Relaxed structures from a DFT study of an O vacancy near the interface of orthorhombic Hf0.5Zr0.5O2(100) on amorphous SiO2

They can include metastable forms and reference structures, such as a clean host or a free molecule. Learned potentials proposed many of the starting structures, and made any amorphous part.

A periodic cell (Hf25O173Si37Zr25), relaxed in HSE06:
260
Lattice="11.3069 0 0 0.0483 11.343 0 0 0 25.8547" pbc="T T T"
O 9.7 7.978 0.022
O 11.212 10.25 0.07
O 6.753 1.061 0.185
O 2.891 5.994 0.168
O 4.965 7.645 0.244
O 9.321 1.885 0.29
O 0.358 6.78 0.324
O 7.278 8.848 0.259
O 4.911 4.137 0.417
O 2.464 10.918 0.392
Zr 2.419 1.835 0.97
Zr 9.121 4.124 0.967
Hf 1.103 4.973 0.966
Hf 3.567 9.281 1.055
Zr 11.298 8.588 1.218
Zr 4.654 5.838 1.313
Zr 6.838 10.687 1.295
Hf 5.923 2.784 1.375
Hf 8.232 7.399 1.409
Hf 10.466 0.604 1.455
O 4.245 1.626 1.8
O 8.796 10.753 1.762
O 10.914 3.717 1.862
O 6.596 6.21 1.882
O 1.866 8.465 1.894
O 7.692 3.334 2.444
O 5.315 10.102 2.416
O 0.932 1.1 2.481
O 2.019 3.413 2.453
O 8.891 5.617 2.6
O 9.902 7.938 2.571
O 3.203 5.596 2.668
O 4.158 7.926 2.67
O 11.032 10.236 2.709
O 6.48 1.031 2.756
O 0.707 6.168 2.944
O 5.296 4.06 3.009
O 7.485 8.71 2.959
O 9.797 1.637 3.119
O 3.014 10.765 3.063
Zr 4.594 0.523 3.63
Zr 0.259 2.858 3.633
Zr 2.423 7.34 3.627
Zr 7.061 5.129 3.664
Zr 9.268 9.705 3.736
Hf 7.954 1.823 4.035
Hf 3.432 4.092 4.031
Hf 10.308 6.311 4.029
Hf 5.651 8.609 3.973
Hf 1.256 10.895 4.006
O 3.517 2.008 4.487
O 10.354 4.257 4.538
O 5.842 6.554 4.482
O 1.262 8.81 4.516
O 8.11 11.117 4.539
O 5.071 10.361 5.042
O 0.516 1.301 5.063
O 7.308 3.574 5.068
O 2.762 5.834 5.13
O 9.579 8.108 5.062
O 1.688 3.567 5.242
O 8.481 5.839 5.232
O 6.203 1.309 5.348
O 3.959 8.097 5.275
O 10.725 10.393 5.293
O 4.698 4.286 5.716
O 0.193 6.551 5.723
O 6.979 8.844 5.669
O 2.475 11.113 5.741
O 9.182 2.041 5.769
Zr 2.312 1.82 6.303
Zr 9.114 4.098 6.311
Zr 4.583 6.364 6.289
Zr 0.08 8.647 6.286
Zr 6.864 10.905 6.295
Hf 10.373 0.65 6.638
Hf 8.126 7.447 6.599
Hf 3.65 9.698 6.626
Hf 5.865 2.9 6.67
Hf 1.368 5.158 6.666
O 6.43 6.267 7.119
O 1.927 8.584 7.138
O 4.136 1.775 7.205
O 10.951 4.009 7.19
O 8.685 10.863 7.181
O 9.895 7.981 7.643
O 0.837 1.162 7.655
O 7.632 3.461 7.724
O 3.154 5.686 7.7
O 5.406 10.265 7.665
O 1.995 3.422 7.939
O 8.777 5.717 7.852
O 4.274 8.011 7.878
O 11.034 10.247 7.855
O 6.524 1.189 7.976
O 0.766 6.306 8.343
O 7.52 8.597 8.324
O 9.786 1.789 8.436
O 5.254 3.995 8.417
O 3.064 10.848 8.391
Zr 6.942 5.255 8.924
Zr 2.508 7.466 8.892
Zr 9.214 9.764 8.905
Zr 4.76 0.652 8.957
Zr 0.188 2.917 8.965
Hf 10.216 6.452 9.185
Hf 1.214 10.865 9.182
Hf 7.937 1.956 9.349
Hf 3.433 4.097 9.34
Hf 5.705 8.732 9.305
O 5.701 6.644 9.691
O 1.219 8.808 9.653
O 10.34 4.398 9.837
O 8.272 11.304 9.938
O 3.558 1.993 10.009
O 0.594 1.254 10.224
O 9.622 8.182 10.229
O 2.735 5.864 10.253
O 5.176 10.503 10.262
O 7.313 3.742 10.407
O 8.427 6.01 10.411
O 10.711 10.409 10.402
O 6.201 1.496 10.62
O 1.632 3.562 10.592
O 3.903 8.247 10.562
O 7.049 8.995 10.938
O 4.674 4.352 11.038
O 0.034 6.601 11.023
O 9.157 2.247 11.138
O 2.243 10.884 11.12
Zr 0.163 8.696 11.449
Zr 2.245 1.59 11.497
Zr 9.046 4.314 11.503
Zr 4.44 6.452 11.463
Hf 10.048 0.489 11.694
Zr 6.774 11.004 11.671
Hf 8.253 7.61 11.847
Hf 1.189 5.241 11.855
Hf 5.904 3.08 12.088
O 6.386 6.439 12.147
O 1.843 8.334 12.308
Hf 3.373 9.6 12.367
O 10.861 3.947 12.479
O 8.495 11.175 12.562
O 2.97 5.817 12.817
O 9.898 8.357 12.86
O 3.469 0.829 12.955
O 8.798 5.86 13
O 11.023 10.525 13.031
O 6.086 1.297 13.112
O 5.257 10.383 13.115
Si 0.175 2.599 13.195
O 1.846 3.128 13.195
O 7.439 3.872 13.21
O 4.61 7.767 13.197
O 4.445 3.342 13.5
O 7.305 8.322 13.538
Si 6.111 7.286 13.567
O 0.757 5.859 13.743
Si 4.836 0.497 13.788
Si 10.364 9.412 14.035
Si 7.814 5.204 14.139
Si 3.079 3.427 14.328
Si 2.231 6.091 14.309
O 2.763 9.836 14.252
O 6.486 6.064 14.606
O 11.046 2.503 14.727
O 0.317 8.767 14.797
O 2.807 4.807 15.114
O 2.49 7.391 15.207
Si 1.882 8.902 15.21
O 9.226 9.668 15.155
O 4.806 0.682 15.407
O 2.854 2.288 15.456
O 8.678 5.003 15.482
O 0.358 0.244 16.011
Si 11.052 1.727 16.132
Si 4.108 1.825 16.357
O 9.494 7.372 16.426
O 5.041 3.157 16.527
O 9.5 1.567 16.556
Si 9.213 8.961 16.63
Si 9.4 5.788 16.714
O 1.776 9.496 16.735
O 10.8 5.039 17.027
O 0.523 2.651 17.211
Si 0.554 10.46 17.181
O 7.484 3.046 17.307
O 7.786 9.158 17.427
O 10.454 9.656 17.424
Si 6.032 3.572 17.737
Si 8.704 2.153 17.826
O 3.684 1.386 17.865
Si 11.085 3.811 18.06
O 6.098 5.147 18.131
O 8.63 5.58 18.104
O 0.868 11.303 18.53
O 9.742 3.092 18.649
O 8.116 0.928 18.682
Si 7.075 8.915 18.893
O 5.552 2.746 19.038
Si 7.329 5.806 18.995
O 5.463 9.056 19.188
Si 4.253 1.839 19.334
O 0.658 4.312 19.297
O 7.302 7.377 19.285
O 1.267 6.872 19.683
O 7.787 9.956 19.905
Si 8.457 0.052 19.989
Si 0.319 10.918 20.001
O 4.709 0.53 20.137
O 0.559 9.343 20.086
O 10.074 11.213 20.127
O 3.294 2.644 20.379
O 7.449 5.056 20.413
Si 1.15 5.402 20.353
O 3.086 8.685 20.404
Si 1.551 8.198 20.57
Si 4.688 8.781 20.609
O 2.618 5.064 20.901
O 0.99 0.399 21.169
O 5.067 4.346 21.229
O 7.99 0.877 21.272
Si 3.555 3.883 21.425
O 5.204 7.443 21.363
Si 4.684 0.159 21.716
Si 6.576 4.606 21.693
O 0.189 5.49 21.662
O 5.04 9.93 21.698
O 1.078 7.903 22.094
O 7.218 3.246 22.255
O 3.266 0.431 22.381
Si 7.241 1.653 22.435
O 5.754 1.038 22.546
Si 1.692 0.63 22.587
O 6.509 5.761 22.83
Si 0.465 6.588 22.831
Si 5.479 7.012 22.901
O 3.338 3.645 23.02
O 1.374 2.102 23.182
O 4.108 6.665 23.666
O 10.419 6.744 23.695
O 1.25 10.897 23.705
O 8.084 1.404 23.799
O 6.184 8.206 23.762
O 1.632 6.195 23.863
Si 2.49 2.835 24.145
Si 2.842 6.926 24.672
O 3.3 1.734 24.986
O 2.687 8.455 25.17
Si 7.939 1.902 25.302
Si 10.207 6.438 25.289
Si 5.897 8.671 25.264
Si 1.154 11.086 25.289
O 1.864 3.572 25.505
O 10.693 4.796 25.554
O 5.225 10.094 25.649
O 7.453 3.401 25.667
O 0.6 1.207 25.81
O 8.657 5.895 25.841

A periodic cell (Hf25O173Si37Zr25, charge -1, net moment 1 μB), relaxed in HSE06:
260
Lattice="11.3069 0 0 0.0483 11.343 0 0 0 25.8547" pbc="T T T"
O 9.695 7.973 0.025
O 11.211 10.242 0.067
O 6.75 1.051 0.17
O 2.889 5.993 0.162
O 9.318 1.862 0.263
O 0.357 6.779 0.322
O 4.958 7.644 0.254
O 7.272 8.847 0.267
O 4.918 4.139 0.402
O 2.459 10.921 0.396
Zr 2.411 1.83 0.976
Zr 9.115 4.115 0.96
Hf 1.102 4.972 0.977
Hf 3.563 9.294 1.089
Zr 11.293 8.583 1.225
Zr 4.649 5.831 1.317
Zr 6.835 10.689 1.304
Hf 5.917 2.777 1.363
Hf 8.226 7.393 1.415
Hf 10.458 0.598 1.455
O 4.242 1.621 1.796
O 8.791 10.746 1.761
O 10.908 3.704 1.85
O 6.591 6.205 1.877
O 1.859 8.457 1.897
O 7.683 3.325 2.428
O 2.01 3.404 2.443
O 5.313 10.091 2.422
O 0.926 1.091 2.479
O 8.884 5.609 2.593
O 9.898 7.93 2.576
O 6.472 1.024 2.747
O 3.184 5.586 2.655
O 4.147 7.919 2.681
O 11.023 10.23 2.709
O 0.694 6.155 2.937
O 5.285 4.059 2.991
O 7.481 8.697 2.964
O 3.009 10.75 3.049
O 9.785 1.631 3.107
Zr 4.591 0.515 3.638
Zr 0.249 2.85 3.635
Zr 2.415 7.331 3.64
Zr 7.055 5.122 3.665
Zr 9.263 9.696 3.75
Hf 7.945 1.812 4.037
Hf 3.423 4.084 4.027
Hf 10.297 6.303 4.035
Hf 5.647 8.598 3.987
Hf 1.251 10.885 4.012
O 3.504 1.999 4.472
O 10.337 4.247 4.524
O 5.832 6.541 4.474
O 1.256 8.802 4.513
O 8.098 11.107 4.536
O 5.058 10.352 5.042
O 0.504 1.293 5.058
O 7.295 3.563 5.056
O 2.754 5.822 5.12
O 9.569 8.099 5.068
O 1.674 3.561 5.217
O 8.472 5.829 5.229
O 6.191 1.297 5.335
O 3.953 8.085 5.284
O 10.72 10.381 5.295
O 4.687 4.273 5.704
O 0.187 6.544 5.714
O 6.969 8.832 5.671
O 2.465 11.101 5.734
O 9.171 2.027 5.758
Zr 2.292 1.818 6.305
Zr 9.103 4.086 6.315
Zr 4.568 6.352 6.301
Zr 0.075 8.639 6.302
Zr 6.843 10.895 6.31
Hf 8.12 7.438 6.613
Hf 3.627 9.687 6.645
Hf 10.359 0.639 6.654
Hf 5.846 2.885 6.669
Hf 1.359 5.145 6.665
O 6.417 6.264 7.113
O 1.916 8.553 7.138
O 4.124 1.752 7.18
O 10.939 3.998 7.166
O 8.674 10.839 7.184
O 0.825 1.156 7.655
O 7.616 3.447 7.711
O 3.138 5.677 7.687
O 9.895 7.968 7.652
O 5.388 10.244 7.659
O 8.763 5.708 7.846
O 1.992 3.409 7.89
O 4.254 7.992 7.891
O 11.041 10.24 7.864
O 6.497 1.167 7.964
O 0.753 6.28 8.343
O 7.513 8.584 8.328
O 9.756 1.762 8.414
O 5.239 3.985 8.401
O 3.039 10.831 8.393
Zr 6.931 5.242 8.926
Zr 2.495 7.436 8.916
Zr 9.231 9.741 8.907
Zr 4.713 0.663 8.973
Zr 0.187 2.892 8.96
Hf 10.214 6.407 9.209
Hf 1.208 10.873 9.248
Hf 7.909 1.945 9.339
Hf 3.415 4.066 9.345
Hf 5.693 8.709 9.304
O 5.691 6.623 9.693
O 1.228 8.792 9.678
O 10.267 4.351 9.79
O 3.503 2.004 9.959
O 8.277 11.282 9.962
O 0.559 1.257 10.231
O 9.602 8.149 10.235
O 5.145 10.479 10.24
O 2.747 5.84 10.256
O 7.278 3.738 10.396
O 8.405 5.992 10.414
O 10.704 10.364 10.4
O 1.564 3.58 10.497
O 6.16 1.472 10.599
O 3.887 8.223 10.585
O 7.001 8.958 10.945
O 11.331 6.526 11.039
O 9.067 2.217 11.097
O 4.644 4.313 11.055
O 2.26 10.905 11.165
Zr 9.036 4.292 11.496
Zr 4.434 6.425 11.479
Zr 0.128 8.644 11.455
Zr 2.182 1.684 11.584
Hf 9.876 0.422 11.683
Zr 6.691 10.981 11.659
Hf 1.209 5.145 11.938
Hf 8.231 7.588 11.853
Hf 5.928 3.084 12.113
O 6.382 6.389 12.165
O 1.794 8.337 12.348
O 10.841 3.864 12.445
Hf 3.325 9.577 12.355
O 8.395 11.035 12.588
O 2.941 5.925 12.821
O 9.88 8.314 12.879
O 3.489 0.991 12.985
O 2.148 3.354 12.996
O 8.815 5.85 12.997
O 10.97 10.496 13.002
O 6.103 1.283 13.104
Si 11.167 2.36 13.094
O 5.179 10.411 13.104
O 7.509 3.844 13.212
O 4.625 7.748 13.223
O 7.296 8.289 13.548
O 4.677 3.48 13.622
Si 6.113 7.242 13.586
Si 4.819 0.537 13.79
O 0.75 5.833 13.802
Si 10.33 9.406 14.025
Si 7.853 5.183 14.144
Si 3.196 3.541 14.255
Si 2.226 6.138 14.333
O 2.728 9.882 14.25
O 6.524 6.031 14.626
O 0.024 2.549 14.687
O 0.283 8.81 14.829
O 2.913 4.897 15.106
O 9.19 9.664 15.148
O 2.456 7.447 15.23
Si 1.852 8.954 15.22
O 4.814 0.715 15.414
O 2.921 2.398 15.39
O 8.724 4.999 15.493
O 0.364 0.278 16.016
Si 11.163 1.804 16.085
Si 4.122 1.896 16.326
O 9.505 7.381 16.445
O 9.58 1.738 16.451
O 5.103 3.183 16.554
Si 9.201 8.968 16.621
Si 9.431 5.794 16.724
O 1.751 9.539 16.756
O 10.842 5.069 17.05
O 0.616 2.691 17.21
Si 0.52 10.499 17.186
O 7.534 3.052 17.369
O 7.77 9.153 17.416
O 10.42 9.693 17.424
O 3.662 1.463 17.837
Si 8.803 2.18 17.788
Si 6.075 3.568 17.777
Si 11.157 3.831 18.06
O 8.661 5.583 18.118
O 6.132 5.141 18.188
O 0.735 0.018 18.541
O 8.306 0.879 18.593
O 9.825 3.097 18.655
Si 7.079 8.921 18.886
Si 7.371 5.818 19.021
O 5.581 2.719 19.062
O 5.465 9.035 19.181
Si 4.239 1.858 19.314
O 0.725 4.322 19.306
O 7.341 7.393 19.303
O 1.304 6.88 19.69
O 7.763 9.997 19.881
Si 8.489 0.064 19.967
O 0.612 9.357 20.045
Si 0.317 10.925 20.022
O 4.636 0.515 20.099
O 10.072 11.143 20.272
O 3.314 2.675 20.385
Si 1.188 5.415 20.367
O 3.109 8.689 20.441
O 7.494 5.089 20.453
Si 1.571 8.21 20.574
Si 4.711 8.784 20.614
O 2.65 5.093 20.94
O 1.021 0.407 21.169
O 7.961 0.971 21.174
O 5.099 4.365 21.238
Si 3.587 3.9 21.442
O 5.23 7.452 21.375
Si 4.681 0.169 21.684
Si 6.602 4.635 21.717
O 0.205 5.504 21.66
O 5.084 9.949 21.679
O 1.054 7.93 22.087
O 7.242 3.28 22.291
O 3.281 0.411 22.397
Si 7.243 1.681 22.4
O 5.749 1.08 22.481
Si 1.709 0.632 22.595
Si 0.464 6.606 22.831
O 6.52 5.782 22.859
Si 5.484 7.029 22.918
O 3.369 3.646 23.033
O 1.399 2.109 23.178
O 4.108 6.68 23.668
O 10.416 6.745 23.695
O 1.248 10.903 23.706
O 8.067 1.378 23.768
O 6.178 8.23 23.774
O 1.637 6.222 23.855
Si 2.509 2.838 24.154
Si 2.844 6.942 24.681
O 3.311 1.732 24.993
O 2.688 8.467 25.18
Si 7.935 1.885 25.277
Si 10.205 6.435 25.291
Si 5.886 8.677 25.282
Si 1.151 11.083 25.293
O 1.87 3.573 25.506
O 7.457 3.388 25.642
O 10.693 4.795 25.551
O 5.216 10.098 25.666
O 0.596 1.205 25.807
O 8.654 5.889 25.837

A periodic cell (Hf25O173Si37Zr25, charge -2), relaxed in HSE06:
260
Lattice="11.3069 0 0 0.0483 11.343 0 0 0 25.8547" pbc="T T T"
O 9.695 7.974 0.024
O 11.213 10.238 0.061
O 6.749 1.052 0.158
O 2.889 5.995 0.157
O 9.319 1.86 0.252
O 0.361 6.785 0.314
O 4.956 7.647 0.259
O 7.271 8.851 0.266
O 4.923 4.149 0.387
O 2.458 10.926 0.392
Zr 2.405 1.833 0.979
Zr 9.113 4.119 0.959
Hf 1.103 4.98 0.988
Hf 3.562 9.309 1.111
Zr 11.292 8.584 1.229
Zr 4.646 5.832 1.321
Zr 6.835 10.695 1.307
Hf 5.912 2.783 1.354
Hf 8.224 7.396 1.417
Hf 10.456 0.599 1.454
O 4.24 1.626 1.784
O 10.905 3.705 1.842
O 8.79 10.749 1.75
O 6.59 6.209 1.87
O 1.858 8.458 1.892
O 7.678 3.327 2.416
O 2.004 3.406 2.432
O 5.311 10.089 2.42
O 0.925 1.092 2.47
O 3.168 5.586 2.644
O 8.88 5.613 2.587
O 9.895 7.932 2.576
O 6.467 1.027 2.733
O 4.141 7.92 2.688
O 11.019 10.233 2.703
O 0.685 6.157 2.928
O 5.277 4.072 2.972
O 7.479 8.699 2.96
O 3.008 10.746 3.029
O 9.78 1.634 3.094
Zr 4.592 0.518 3.64
Zr 0.242 2.853 3.636
Zr 2.411 7.333 3.65
Zr 7.052 5.128 3.667
Zr 9.262 9.697 3.758
Hf 7.94 1.815 4.034
Hf 3.417 4.088 4.024
Hf 10.292 6.306 4.042
Hf 5.648 8.598 3.996
Hf 1.251 10.885 4.01
O 3.496 2.003 4.447
O 10.33 4.25 4.51
O 5.83 6.541 4.466
O 1.254 8.805 4.507
O 8.092 11.109 4.523
O 0.499 1.294 5.042
O 7.287 3.566 5.044
O 5.053 10.354 5.035
O 2.749 5.824 5.111
O 9.563 8.103 5.07
O 1.667 3.566 5.202
O 8.47 5.832 5.228
O 6.183 1.3 5.313
O 3.954 8.083 5.289
O 10.72 10.382 5.287
O 9.166 2.03 5.74
O 4.681 4.277 5.689
O 0.186 6.55 5.705
O 6.967 8.833 5.667
O 2.466 11.102 5.716
Zr 2.283 1.824 6.302
Zr 9.098 4.088 6.322
Zr 4.561 6.352 6.315
Zr 0.067 8.646 6.315
Zr 6.831 10.901 6.315
Hf 8.114 7.442 6.63
Hf 10.35 0.642 6.655
Hf 5.837 2.888 6.665
Hf 1.352 5.149 6.669
Hf 3.616 9.688 6.655
O 4.118 1.75 7.145
O 10.932 4.002 7.148
O 6.411 6.269 7.11
O 1.907 8.551 7.133
O 8.668 10.834 7.168
O 0.82 1.162 7.632
O 5.383 10.235 7.646
O 7.611 3.446 7.699
O 3.127 5.685 7.676
O 9.895 7.969 7.658
O 6.477 1.169 7.935
O 1.988 3.416 7.869
O 8.754 5.712 7.852
O 4.24 7.992 7.902
O 11.039 10.248 7.86
O 0.744 6.277 8.341
O 7.507 8.581 8.331
O 9.743 1.754 8.39
O 5.235 3.992 8.383
O 3.026 10.832 8.38
Zr 6.932 5.236 8.941
Zr 2.483 7.432 8.933
Zr 9.23 9.754 8.918
Zr 4.689 0.678 8.973
Zr 0.193 2.89 8.966
Hf 10.21 6.403 9.233
Hf 7.895 1.931 9.322
Hf 5.687 8.704 9.31
Hf 1.202 10.887 9.267
Hf 3.41 4.05 9.356
O 5.695 6.62 9.696
O 1.216 8.793 9.681
O 10.259 4.343 9.775
O 3.498 2.019 9.898
O 8.205 11.251 9.925
O 0.578 1.278 10.196
O 2.76 5.844 10.249
O 9.585 8.159 10.246
O 5.123 10.476 10.226
O 7.272 3.731 10.386
O 8.414 5.974 10.432
O 10.693 10.392 10.401
O 1.559 3.602 10.479
O 6.14 1.47 10.581
O 3.878 8.224 10.603
O 9.043 2.19 11.042
O 11.331 6.528 11.041
O 6.965 8.929 10.963
O 4.646 4.309 11.057
O 2.243 10.899 11.175
Zr 9.063 4.248 11.516
Zr 4.428 6.423 11.49
Zr 0.108 8.671 11.46
Zr 6.658 10.969 11.641
Hf 9.826 0.431 11.75
Zr 2.13 1.709 11.66
Hf 8.222 7.567 11.864
Hf 1.19 5.126 11.963
Hf 5.937 3.082 12.102
O 6.38 6.361 12.177
O 10.864 3.84 12.414
O 1.765 8.354 12.369
Hf 3.293 9.589 12.363
O 8.346 10.976 12.591
O 2.917 5.975 12.815
O 9.88 8.265 12.898
O 3.466 0.982 13.027
O 2.261 3.423 12.959
O 8.82 5.827 13.008
O 10.955 10.441 12.998
O 6.085 1.271 13.084
Si 11.13 2.252 13.068
O 5.16 10.401 13.107
O 7.525 3.817 13.214
O 4.632 7.724 13.251
Si 6.114 7.208 13.602
O 7.302 8.25 13.57
O 4.749 3.505 13.651
Si 4.811 0.53 13.792
O 0.75 5.815 13.839
Si 10.319 9.368 14.033
Si 7.862 5.154 14.149
Si 3.255 3.58 14.247
Si 2.229 6.152 14.339
O 2.711 9.885 14.273
O 6.532 5.995 14.64
O 0.117 2.557 14.66
O 0.265 8.802 14.87
O 2.973 4.936 15.1
Si 1.838 8.959 15.241
O 9.173 9.643 15.15
O 2.443 7.454 15.256
O 4.831 0.716 15.421
O 2.965 2.44 15.388
O 8.73 4.983 15.508
O 0.356 0.283 16.016
Si 11.197 1.829 16.043
Si 4.149 1.909 16.32
O 9.61 1.785 16.427
O 9.504 7.372 16.463
O 5.148 3.178 16.569
Si 9.194 8.959 16.623
Si 9.441 5.783 16.73
O 1.735 9.55 16.78
O 10.858 5.071 17.059
O 0.649 2.695 17.197
Si 0.498 10.513 17.187
O 7.567 3.046 17.417
O 7.76 9.144 17.417
O 10.4 9.7 17.432
O 3.674 1.48 17.833
Si 8.853 2.179 17.785
Si 6.104 3.561 17.799
Si 11.193 3.826 18.052
O 8.681 5.577 18.135
O 6.152 5.135 18.212
O 0.689 0.041 18.545
O 8.384 0.857 18.579
O 9.87 3.089 18.667
Si 7.082 8.917 18.888
Si 7.392 5.817 19.036
O 5.597 2.713 19.082
O 5.468 9.023 19.185
Si 4.244 1.862 19.313
O 0.761 4.321 19.3
O 7.358 7.394 19.316
O 1.316 6.882 19.688
O 7.756 10.005 19.878
Si 8.505 0.059 19.968
O 0.64 9.365 20.025
Si 0.314 10.927 20.029
O 4.623 0.51 20.095
O 10.071 11.105 20.335
O 3.325 2.683 20.389
Si 1.203 5.416 20.366
O 7.514 5.097 20.474
O 3.119 8.68 20.457
Si 1.578 8.211 20.572
Si 4.721 8.779 20.621
O 2.665 5.103 20.947
O 7.956 0.992 21.149
O 1.032 0.412 21.165
O 5.11 4.373 21.245
Si 3.598 3.906 21.447
O 5.246 7.451 21.383
Si 4.681 0.169 21.679
Si 6.612 4.642 21.73
O 0.215 5.505 21.654
O 5.095 9.951 21.677
O 1.037 7.939 22.078
O 7.247 3.284 22.301
O 3.285 0.406 22.4
Si 7.247 1.683 22.392
O 5.752 1.083 22.468
Si 1.714 0.637 22.595
Si 0.464 6.61 22.828
O 6.527 5.785 22.874
Si 5.489 7.031 22.93
O 3.376 3.65 23.036
O 1.406 2.116 23.172
O 4.11 6.683 23.67
O 10.416 6.744 23.69
O 1.247 10.907 23.702
O 8.07 1.371 23.757
O 1.643 6.236 23.845
O 6.177 8.236 23.781
Si 2.512 2.843 24.157
Si 2.845 6.952 24.685
O 3.31 1.733 24.989
O 2.692 8.477 25.178
Si 7.937 1.884 25.269
Si 10.206 6.437 25.291
Si 5.881 8.681 25.291
Si 1.15 11.083 25.292
O 1.869 3.577 25.504
O 10.694 4.8 25.549
O 7.46 3.388 25.627
O 5.212 10.104 25.669
O 0.593 1.206 25.798
O 8.653 5.892 25.832
